Relaxed surfaces of CsO8Ti28B32N8 (P3m1)

Miller indices refer to the conventional cell with roughly a = 6.0 Å, c = 24.9 Å. A slab's termination, or an adsorbate's site, needn't be the most stable one. Unless it was free, the lattice is the bulk crystal's, which may come from another functional.

A (10-12) slab (96 B, 3 Cs, 24 N, 24 O and 84 Ti atoms), relaxed in r2SCAN+rVV10 with the first 122 atoms held:
231
Lattice="5.9923 0 0 0 27.1503 0 0 0 32.1552" pbc="T T F"
B 1.498 3.562 12.439
B 4.494 3.562 12.439
B 0 10.534 12.515
B 2.996 10.534 12.515
O 0 24.222 12.562
O 2.996 24.217 12.559
O 1.507 18.471 12.985
O 4.485 18.471 12.985
B 0 3.218 13.232
B 2.996 3.217 13.232
Cs 2.996 21.225 13.194
B 1.498 10.16 13.297
B 4.494 10.16 13.297
Ti 1.498 1.407 13.419
Ti 4.494 1.407 13.419
Ti 2.996 17.226 13.421
Ti 0 17.255 13.424
Ti 0 8.365 13.49
Ti 2.996 8.365 13.49
B 0 26.755 13.61
B 2.996 26.752 13.608
B 1.498 6.541 13.671
B 4.494 6.541 13.671
N 1.494 15.765 13.741
N 4.498 15.765 13.741
Ti 0 14.309 14.075
Ti 2.996 14.306 14.076
N 1.498 12.86 14.414
N 4.494 12.86 14.414
B 1.495 26.346 14.374
B 4.497 26.346 14.374
B 0 6.202 14.467
B 2.996 6.202 14.467
Ti 0 24.475 14.537
Ti 1.498 4.379 14.649
Ti 4.494 4.379 14.649
Ti 2.996 24.555 14.572
Ti 0 11.35 14.725
Ti 2.996 11.35 14.726
B 0 2.569 14.836
B 2.996 2.57 14.836
B 1.498 9.542 14.913
B 4.494 9.542 14.913
O 1.497 23.224 14.958
O 4.495 23.224 14.958
O 0 17.473 15.397
O 2.996 17.469 15.384
B 1.498 2.226 15.63
B 4.494 2.226 15.63
B 0 9.169 15.694
B 2.996 9.168 15.694
Ti 0 0.415 15.817
Ti 2.996 0.408 15.814
Ti 1.505 16.238 15.807
Ti 4.487 16.238 15.807
Ti 1.498 7.373 15.888
Ti 4.494 7.373 15.888
B 1.498 25.76 16.006
B 4.494 25.76 16.006
B 0 5.549 16.069
B 2.996 5.549 16.069
N 0 14.768 16.139
N 2.996 14.77 16.145
Ti 1.5 13.316 16.475
Ti 4.493 13.316 16.475
N 0 11.868 16.811
N 2.996 11.868 16.811
B 0 25.351 16.773
B 2.996 25.351 16.777
B 1.498 5.21 16.865
B 4.494 5.21 16.865
Ti 1.5 23.482 16.937
Ti 4.493 23.482 16.937
Ti 0 3.387 17.047
Ti 2.996 3.387 17.047
Ti 1.499 10.359 17.122
Ti 4.494 10.359 17.122
B 1.498 1.578 17.234
B 4.494 1.578 17.234
B 2.996 8.55 17.311
B 0 8.55 17.311
O 0 22.233 17.354
O 2.996 22.238 17.357
O 1.489 16.487 17.781
O 4.503 16.487 17.781
B 0 1.233 18.028
B 2.996 1.234 18.028
Cs 0 19.241 17.99
B 1.498 8.177 18.092
B 4.494 8.177 18.092
Ti 0 15.242 18.216
Ti 2.996 15.271 18.219
Ti 1.498 26.574 18.215
Ti 4.494 26.574 18.215
Ti 0 6.381 18.285
Ti 2.996 6.381 18.285
B 0 24.768 18.404
B 2.996 24.771 18.405
B 1.498 4.557 18.467
B 4.494 4.557 18.467
N 1.502 13.781 18.536
N 4.49 13.781 18.536
Ti 0 12.322 18.871
Ti 2.996 12.326 18.87
N 1.498 10.876 19.209
N 4.494 10.876 19.209
B 1.501 24.362 19.17
B 4.491 24.362 19.17
B 0 4.218 19.262
B 2.996 4.218 19.262
Ti 2.996 22.491 19.332
Ti 1.498 2.396 19.445
Ti 4.494 2.396 19.445
Ti 0 22.571 19.367
Ti 0 9.366 19.521
Ti 2.996 9.366 19.52
B 0 0.586 19.632
B 2.996 0.586 19.632
B 1.498 7.558 19.708
B 4.494 7.558 19.708
O 1.499 21.241 19.753
O 4.493 21.241 19.753
O 1.488 20.028 8.071
O 4.505 20.028 8.071
Ti 0 19.05 8.658
Ti 2.996 19.123 8.677
N 1.502 17.568 8.973
N 4.49 17.568 8.973
B 1.498 8.393 9.055
B 4.494 8.393 9.055
Ti 0 16.168 9.434
Ti 2.996 16.183 9.429
B 0 8.172 9.526
B 2.996 8.172 9.525
N 1.498 14.76 9.6
N 4.494 14.76 9.6
Ti 1.498 6.268 9.885
Ti 4.494 6.268 9.885
Cs 0 22.523 9.882
O 1.478 25.264 9.951
O 4.514 25.264 9.951
Ti 0 26.439 9.978
Ti 2.996 26.387 9.98
B 0 4.598 10.079
B 2.996 4.599 10.08
Ti 0 13.374 10.075
Ti 2.996 13.377 10.075
B 1.498 11.623 10.19
B 4.494 11.623 10.19
O 0 19.425 10.481
O 2.996 19.44 10.505
B 1.498 4.159 10.729
B 4.494 4.159 10.729
B 0 11.166 10.808
B 2.996 11.166 10.808
Ti 1.491 18.124 11.042
Ti 4.501 18.124 11.042
Ti 0 2.41 11.061
Ti 2.996 2.41 11.06
Ti 1.498 9.409 11.077
Ti 4.494 9.409 11.077
B 1.5 0.615 11.19
B 4.492 0.615 11.19
B 0 7.53 11.217
B 2.996 7.529 11.217
N 0 16.717 11.367
N 2.996 16.717 11.359
Ti 1.495 15.284 11.716
Ti 4.498 15.284 11.716
B 0 0.234 11.994
B 2.996 0.233 11.991
B 1.498 7.194 12.043
B 4.494 7.194 12.043
N 0 13.824 12.038
N 2.996 13.825 12.037
Ti 1.507 25.522 12.226
Ti 4.485 25.522 12.226
Ti 0 5.372 12.273
Ti 2.996 5.372 12.273
Ti 1.498 12.334 12.405
Ti 4.494 12.334 12.405
O 0 15.41 20.257
O 2.996 15.408 20.261
B 1.498 0.245 20.441
B 4.494 0.245 20.441
B 0 7.199 20.505
B 2.996 7.199 20.505
Ti 1.498 14.163 20.466
Ti 4.495 14.163 20.466
Ti 0 25.579 20.598
Ti 2.996 25.586 20.599
Ti 1.498 5.387 20.672
Ti 4.494 5.387 20.672
B 1.498 23.766 20.822
B 4.494 23.766 20.822
B 0 3.57 20.899
B 2.996 3.571 20.899
N 0 12.748 20.973
N 2.996 12.747 20.974
Ti 1.498 11.252 21.154
Ti 4.494 11.252 21.154
B 0 23.385 21.61
B 2.996 23.381 21.604
B 1.498 3.237 21.723
B 4.494 3.237 21.723
N 0 9.904 21.655
N 2.996 9.904 21.653
Ti 1.498 21.185 21.666
Ti 4.494 21.185 21.666
Ti 0 1.405 21.799
Ti 2.996 1.404 21.798
Ti 1.498 8.438 21.811
Ti 4.495 8.438 21.811
O 0 20.169 21.888
O 2.996 20.18 21.91
B 0 6.638 22.22
B 2.996 6.638 22.22
B 1.498 26.81 22.152
B 4.494 26.81 22.152
B 0 26.348 22.792
B 2.996 26.351 22.792
B 1.498 6.186 22.871
B 4.494 6.186 22.871
Ti 0 4.529 22.987
Ti 2.996 4.53 22.986
Ti 1.499 24.696 22.961
Ti 4.493 24.696 22.961
B 0 22.768 23.315
B 2.996 22.771 23.312
B 1.498 22.517 23.682
B 4.494 22.517 23.682

A (10-12) slab (96 B, 3 Cs, 24 N, 24 O and 84 Ti atoms), relaxed in r2SCAN+rVV10 with the first 118 atoms held:
231
Lattice="5.9923 0 0 0 27.1503 0 0 0 32.1146" pbc="T T F"
Ti 1.5 17.284 12.524
Ti 4.493 17.284 12.524
B 0 2.169 12.822
B 2.996 2.169 12.826
B 1.498 9.177 12.913
B 4.494 9.177 12.913
N 0 15.836 12.86
N 2.996 15.836 12.86
Ti 1.5 0.299 12.985
Ti 4.493 0.299 12.985
Ti 0 7.355 13.095
Ti 2.996 7.355 13.095
Ti 1.499 14.326 13.171
Ti 4.494 14.326 13.171
B 1.498 5.545 13.283
B 4.494 5.545 13.283
B 0 12.518 13.359
B 2.996 12.518 13.359
O 0 26.201 13.403
O 2.996 26.205 13.406
O 1.489 20.455 13.829
O 4.503 20.455 13.829
Cs 0 23.209 14.038
B 0 5.201 14.076
B 2.996 5.201 14.076
B 1.498 12.144 14.141
B 4.494 12.144 14.141
Ti 1.498 3.391 14.263
Ti 4.494 3.391 14.263
Ti 0 10.349 14.334
Ti 2.996 10.349 14.334
Ti 0 19.209 14.265
Ti 2.996 19.239 14.268
B 0 1.585 14.452
B 2.996 1.589 14.454
B 1.498 8.525 14.515
B 4.494 8.525 14.515
N 1.502 17.749 14.585
N 4.49 17.749 14.585
Ti 0 16.29 14.92
Ti 2.996 16.293 14.919
B 1.501 1.179 15.218
B 4.491 1.179 15.218
B 0 8.186 15.311
B 2.996 8.186 15.311
N 1.498 14.844 15.258
N 4.494 14.844 15.258
Ti 0 26.539 15.416
Ti 2.996 26.459 15.38
Ti 1.498 6.363 15.493
Ti 4.494 6.363 15.493
Ti 0 13.334 15.57
Ti 2.996 13.334 15.569
B 0 4.554 15.68
B 2.996 4.553 15.68
B 1.498 11.526 15.757
B 4.494 11.526 15.757
O 1.499 25.208 15.802
O 4.493 25.208 15.802
O 0 19.453 16.228
O 2.996 19.457 16.241
B 1.498 4.209 16.474
B 4.494 4.209 16.474
B 0 11.152 16.538
B 2.996 11.152 16.538
Ti 0 2.392 16.658
Ti 2.996 2.399 16.661
Ti 1.498 9.357 16.732
Ti 4.494 9.357 16.732
Ti 1.491 18.222 16.651
Ti 4.502 18.222 16.651
B 1.498 0.593 16.85
B 4.494 0.593 16.85
B 0 7.533 16.913
B 2.996 7.533 16.913
N 0 16.754 16.989
N 2.996 16.752 16.983
Ti 1.496 15.3 17.319
Ti 4.496 15.3 17.319
B 0 0.185 17.621
B 2.996 0.185 17.617
B 1.498 7.194 17.709
B 4.494 7.194 17.709
N 0 13.852 17.655
N 2.996 13.852 17.655
Ti 1.496 25.466 17.781
Ti 4.496 25.466 17.781
Ti 0 5.371 17.891
Ti 2.996 5.371 17.891
Ti 1.498 12.343 17.966
Ti 4.495 12.343 17.966
B 1.498 3.562 18.078
B 4.494 3.562 18.078
B 0 10.534 18.154
B 2.996 10.534 18.155
O 0 24.222 18.201
O 2.996 24.217 18.198
O 1.507 18.471 18.625
O 4.485 18.471 18.625
Cs 2.996 21.225 18.833
B 0 3.218 18.872
B 2.996 3.217 18.872
B 1.498 10.16 18.936
B 4.494 10.16 18.936
Ti 1.498 1.407 19.059
Ti 4.494 1.407 19.059
Ti 0 8.365 19.129
Ti 2.996 8.365 19.129
Ti 2.996 17.226 19.06
Ti 0 17.255 19.063
B 0 26.755 19.249
B 2.996 26.752 19.248
B 1.498 6.541 19.311
B 4.494 6.541 19.311
N 1.494 15.765 19.38
N 4.498 15.765 19.38
Ti 0 14.309 19.714
Ti 2.996 14.306 19.715
O 0 1.14 8.402
O 2.996 1.129 8.424
Ti 1.499 2.252 8.414
Ti 4.493 2.252 8.414
O 1.507 22.027 8.895
O 4.485 22.027 8.895
Ti 0 21.129 9.513
Ti 2.996 21.063 9.495
Ti 1.497 5.306 9.55
Ti 4.495 5.306 9.55
B 0 3.6 9.652
B 2.996 3.602 9.653
N 1.494 19.576 9.809
N 4.498 19.576 9.809
B 1.498 10.389 9.91
B 4.494 10.389 9.91
Ti 0 18.189 10.254
Ti 2.996 18.175 10.26
B 1.496 3.193 10.446
B 4.496 3.193 10.446
B 0 10.176 10.401
B 2.996 10.176 10.401
N 1.498 16.762 10.418
N 4.495 16.762 10.418
Cs 2.996 24.664 10.397
Ti 0 1.332 10.67
Ti 2.996 1.361 10.674
Ti 1.498 8.315 10.74
Ti 4.494 8.315 10.74
B 0 6.521 10.821
B 2.996 6.521 10.821
Ti 0 15.374 10.886
Ti 2.996 15.372 10.886
O 1.509 0.03 11.006
O 4.483 0.03 11.006
B 1.498 13.607 10.996
B 4.494 13.607 10.996
O 0 21.435 11.342
O 2.996 21.426 11.316
B 1.498 6.197 11.649
B 4.494 6.197 11.649
B 0 13.156 11.635
B 2.996 13.156 11.636
Ti 0 4.391 11.865
Ti 2.996 4.391 11.864
Ti 1.498 11.396 11.915
Ti 4.494 11.396 11.915
Ti 1.508 20.127 11.881
Ti 4.484 20.127 11.881
B 1.498 2.581 12.067
B 4.495 2.581 12.067
B 0 9.525 12.087
B 2.996 9.525 12.086
N 0 18.719 12.189
N 2.996 18.718 12.199
B 1.493 26.343 20.036
B 4.499 26.343 20.036
B 0 6.215 20.111
B 2.996 6.216 20.111
N 1.498 12.848 20.065
N 4.494 12.848 20.065
Ti 0 24.198 20.121
Ti 2.996 24.314 20.153
Ti 1.499 4.417 20.311
Ti 4.494 4.417 20.311
Ti 0 11.331 20.347
Ti 2.996 11.33 20.348
O 1.521 23.207 20.355
O 4.471 23.207 20.355
B 0 2.6 20.508
B 2.996 2.6 20.507
B 1.498 9.542 20.555
B 4.494 9.542 20.555
O 0 17.394 21.111
O 2.996 17.397 21.107
B 1.499 2.271 21.319
B 4.493 2.271 21.319
B 0 9.191 21.35
B 2.996 9.191 21.35
Ti 1.498 16.144 21.308
Ti 4.494 16.144 21.308
Ti 0 0.476 21.47
Ti 2.996 0.468 21.467
Ti 1.498 7.396 21.52
Ti 4.494 7.396 21.52
B 1.501 25.707 21.726
B 4.492 25.707 21.726
B 0 5.598 21.755
B 2.996 5.598 21.755
N 0 14.729 21.817
N 2.996 14.73 21.816
Ti 1.498 13.233 21.996
Ti 4.494 13.233 21.996
B 0 25.484 22.142
B 2.996 25.51 22.189
N 0 11.888 22.493
N 2.996 11.889 22.494
B 1.498 5.275 22.581
B 4.494 5.275 22.581
Ti 0 3.483 22.665
Ti 2.996 3.483 22.666
Ti 1.498 10.43 22.652
Ti 4.494 10.43 22.652
B 1.497 1.634 23.008
B 4.495 1.634 23.008
B 0 8.644 23.07
B 2.996 8.643 23.07
B 0 1.416 23.499
B 2.996 1.412 23.495
B 1.498 8.202 23.721
B 4.494 8.202 23.721
Ti 2.996 6.549 23.848
Ti 0 6.55 23.848

A (11-21) slab (128 B, 4 Cs, 32 N, 32 O and 112 Ti atoms), relaxed in r2SCAN+rVV10 with the first 122 atoms held:
308
Lattice="10.379 0 0 5.1895 25.2664 0 0 0 29.1582" pbc="T T F"
B 4.325 11.47 12.255
B 6.054 11.461 12.253
B 9.514 11.47 12.254
B 11.244 11.461 12.253
Ti 7.784 13.075 12.446
Ti 12.974 13.075 12.446
Cs 10.379 24.94 12.354
B 6.054 14.649 12.634
B 11.244 14.649 12.634
B 4.325 14.694 12.64
B 9.514 14.694 12.64
O 1.73 2.182 12.654
O 6.92 2.177 12.653
Ti 10.381 3.164 12.771
Ti 5.19 3.251 12.782
Ti 7.785 16.283 12.83
Ti 12.974 16.283 12.829
B 3.456 4.819 12.969
B 8.649 4.818 12.969
B 1.73 4.905 12.979
B 6.919 4.901 12.979
N 6.054 17.55 12.981
N 11.244 17.55 12.981
Ti 4.324 18.751 13.122
Ti 9.513 18.751 13.126
Ti 5.19 6.479 13.167
Ti 10.379 6.486 13.168
N 7.787 19.959 13.272
N 12.976 19.96 13.264
B 1.73 8.09 13.36
B 3.46 8.076 13.358
B 6.92 8.091 13.36
B 8.649 8.076 13.358
Ti 6.059 21.179 13.407
Ti 11.248 21.177 13.421
Ti 5.19 9.68 13.549
Ti 10.379 9.68 13.549
O 9.519 22.157 13.522
O 14.709 22.155 13.54
B 3.46 11.283 13.741
B 6.919 11.292 13.742
B 8.649 11.283 13.741
B 12.109 11.292 13.742
Ti 5.19 12.897 13.934
Ti 10.379 12.897 13.934
O 4.324 1.999 14.142
O 9.514 1.999 14.14
B 3.46 14.471 14.122
B 6.919 14.517 14.127
B 8.649 14.471 14.122
B 12.109 14.517 14.127
Ti 2.594 2.987 14.257
Ti 7.783 2.986 14.26
Ti 5.19 16.105 14.317
Ti 10.378 16.105 14.317
B 6.056 4.641 14.46
B 11.246 4.642 14.453
B 4.325 4.723 14.466
B 9.514 4.723 14.466
N 8.649 17.372 14.468
N 13.839 17.372 14.468
Ti 6.921 18.573 14.612
Ti 12.109 18.57 14.611
Ti 2.595 6.308 14.656
Ti 7.784 6.308 14.655
B 4.324 7.913 14.847
B 6.054 7.899 14.845
B 9.514 7.913 14.847
B 11.244 7.899 14.846
N 5.19 19.777 14.755
N 10.374 19.782 14.756
Ti 8.649 21.028 14.905
Ti 13.83 21 14.901
Ti 2.595 9.502 15.037
Ti 7.784 9.502 15.037
O 6.909 21.978 15.018
O 12.109 21.969 15.017
B 4.325 11.115 15.229
B 6.054 11.105 15.228
B 9.514 11.115 15.23
B 11.244 11.105 15.228
Cs 5.19 24.584 15.329
Ti 7.784 12.719 15.421
Ti 12.974 12.719 15.421
O 1.731 1.822 15.628
O 6.919 1.827 15.629
B 4.325 14.339 15.615
B 6.054 14.293 15.609
B 9.514 14.339 15.615
B 11.244 14.293 15.609
Ti 5.191 2.809 15.746
Ti 10.379 2.896 15.757
Ti 7.785 15.927 15.804
Ti 12.974 15.927 15.805
B 3.46 4.462 15.944
B 8.645 4.464 15.944
B 1.73 4.546 15.954
B 6.919 4.55 15.954
N 6.054 17.194 15.956
N 11.244 17.194 15.956
Ti 5.189 6.131 16.143
Ti 10.379 6.124 16.142
Ti 4.324 18.395 16.101
Ti 9.513 18.396 16.097
N 7.787 19.605 16.239
N 12.976 19.604 16.247
B 1.73 7.735 16.335
B 3.46 7.72 16.333
B 6.919 7.735 16.335
B 8.649 7.721 16.333
Ti 6.059 20.822 16.396
Ti 11.248 20.824 16.382
Ti 5.19 9.325 16.524
Ti 10.379 9.325 16.524
O 9.519 21.799 16.515
O 14.709 21.802 16.497
B 3.46 10.928 16.716
B 6.919 10.937 16.717
B 8.649 10.928 16.716
B 12.109 10.937 16.717
Ti 5.189 12.542 16.909
Ti 10.379 12.541 16.909
O 4.16 2.771 8.336
O 9.36 2.753 8.361
Ti 7.875 3.773 8.449
Ti 2.662 3.776 8.459
B 11.202 5.418 8.545
B 4.366 5.494 8.543
B 9.551 5.501 8.539
B 6.004 5.406 8.556
Ti 2.623 7.036 8.671
Ti 7.813 7.041 8.67
B 6.029 8.64 8.88
B 11.219 8.64 8.88
B 4.352 8.653 8.875
B 9.54 8.655 8.875
Ti 2.587 10.246 9.035
Ti 7.777 10.246 9.036
B 4.337 11.833 9.263
B 6.019 11.838 9.263
B 9.526 11.832 9.263
B 11.209 11.836 9.261
Ti 7.755 13.424 9.435
Ti 12.944 13.424 9.434
O 1.687 2.625 9.623
O 6.887 2.645 9.625
B 5.985 14.983 9.646
B 11.174 14.983 9.646
B 4.299 15.064 9.651
B 9.488 15.064 9.651
Ti 5.15 3.506 9.761
Ti 10.344 3.581 9.757
Ti 7.591 16.549 9.894
Ti 12.78 16.551 9.895
B 3.449 5.235 9.987
B 8.638 5.237 9.987
B 1.721 5.337 9.99
B 6.914 5.343 9.986
N 6.02 17.905 10.069
N 11.214 17.905 10.068
Ti 5.191 6.884 10.158
Ti 10.378 6.879 10.152
B 3.458 8.465 10.337
B 6.922 8.465 10.333
B 8.647 8.466 10.338
B 12.113 8.464 10.333
Ti 4.375 19.041 10.365
Ti 9.57 19.032 10.363
N 7.88 20.315 10.379
N 13.068 20.333 10.392
Ti 5.184 10.06 10.532
Ti 10.374 10.059 10.531
O 4.666 22.49 10.515
O 9.836 22.499 10.554
B 3.451 11.649 10.725
B 8.641 11.65 10.725
B 6.911 11.653 10.728
B 12.101 11.653 10.727
Ti 6.253 21.437 10.675
Ti 11.438 21.467 10.682
Cs 5.92 25.255 10.75
Ti 10.359 13.249 10.92
Ti 5.169 13.25 10.919
B 3.433 14.801 11.114
B 6.891 14.836 11.129
B 8.623 14.801 11.114
B 12.081 14.837 11.13
O 4.341 2.404 11.179
O 9.542 2.406 11.181
Ti 2.603 3.446 11.327
Ti 7.771 3.407 11.326
Ti 5.149 16.446 11.295
Ti 10.34 16.444 11.296
N 8.641 17.679 11.413
N 13.829 17.682 11.411
B 6.057 5.043 11.477
B 11.241 5.043 11.483
B 4.322 5.118 11.496
B 9.509 5.118 11.494
Ti 6.954 18.858 11.543
Ti 12.144 18.868 11.544
Ti 2.589 6.678 11.678
Ti 7.779 6.678 11.677
Ti 8.835 21.487 11.73
Ti 14.035 21.524 11.725
N 5.228 20.123 11.779
N 10.426 20.124 11.776
B 4.32 8.288 11.854
B 6.059 8.273 11.855
B 9.51 8.287 11.855
B 11.249 8.273 11.854
O 7.081 22.392 12.046
Ti 2.593 9.866 12.058
Ti 7.783 9.866 12.058
O 12.265 22.392 12.066
Cs 11.087 24.375 17.023
B 3.443 14.094 17.101
B 6.9 14.141 17.113
B 8.632 14.094 17.101
B 12.089 14.141 17.113
O 4.309 1.697 17.225
O 9.482 1.695 17.201
Ti 2.553 2.591 17.27
Ti 7.759 2.65 17.28
Ti 5.176 15.763 17.291
Ti 10.365 15.763 17.29
B 6.044 4.327 17.442
B 11.237 4.319 17.449
N 8.656 17.008 17.42
N 13.845 17.007 17.42
B 4.318 4.423 17.47
B 9.508 4.421 17.469
Ti 6.943 18.197 17.546
Ti 12.132 18.2 17.546
Ti 2.598 5.964 17.664
Ti 7.786 5.965 17.666
N 5.207 19.395 17.667
N 10.396 19.396 17.67
B 4.327 7.552 17.862
B 6.055 7.554 17.858
B 9.517 7.551 17.863
B 11.244 7.551 17.858
Ti 8.684 20.605 17.866
Ti 13.874 20.608 17.859
O 6.941 21.549 17.988
O 12.129 21.584 17.983
Ti 2.589 9.15 18.051
Ti 7.779 9.15 18.051
B 4.315 10.747 18.243
B 6.044 10.743 18.244
B 9.505 10.746 18.243
B 11.234 10.742 18.244
Ti 2.57 12.344 18.438
Ti 7.76 12.343 18.438
O 1.566 1.514 18.462
O 6.75 1.517 18.478
Ti 10.461 2.541 18.605
Ti 5.289 2.585 18.632
B 4.289 13.935 18.605
B 6.019 13.897 18.615
B 9.478 13.935 18.605
B 11.208 13.897 18.614
Ti 7.741 15.537 18.821
Ti 12.931 15.536 18.821
B 1.773 4.232 18.911
B 3.413 4.158 18.884
B 6.957 4.243 18.913
B 8.604 4.161 18.886
N 6.053 16.766 18.992
N 11.244 16.766 18.993
Ti 5.221 5.778 19.144
Ti 10.409 5.77 19.144
Ti 4.378 17.946 19.134
Ti 9.569 17.942 19.137
N 7.852 19.226 19.219
N 13.042 19.229 19.215
B 1.757 7.39 19.324
B 3.434 7.374 19.316
B 6.946 7.39 19.325
B 8.623 7.376 19.315
O 4.527 21.457 19.442
O 9.72 21.467 19.436
Ti 5.181 8.975 19.545
Ti 10.372 8.974 19.545
Ti 6.3 20.606 19.612
Ti 11.49 20.596 19.603
B 3.422 10.576 19.709
B 6.931 10.572 19.707
B 8.612 10.576 19.709
B 12.12 10.571 19.706
Ti 5.156 12.162 19.919
Ti 10.345 12.162 19.919
B 3.386 13.731 20.083
B 8.575 13.731 20.083
B 6.888 13.811 20.098
B 12.077 13.811 20.098
Ti 4.996 15.309 20.206
Ti 10.187 15.308 20.205
N 3.439 16.674 20.345
N 8.627 16.674 20.345
Ti 6.986 17.841 20.318
Ti 12.178 17.843 20.317
N 5.313 19.098 20.587
N 10.501 19.096 20.589
Ti 8.898 20.283 20.59
Ti 14.082 20.281 20.591
O 7.287 21.174 21.018
O 12.471 21.182 21.006
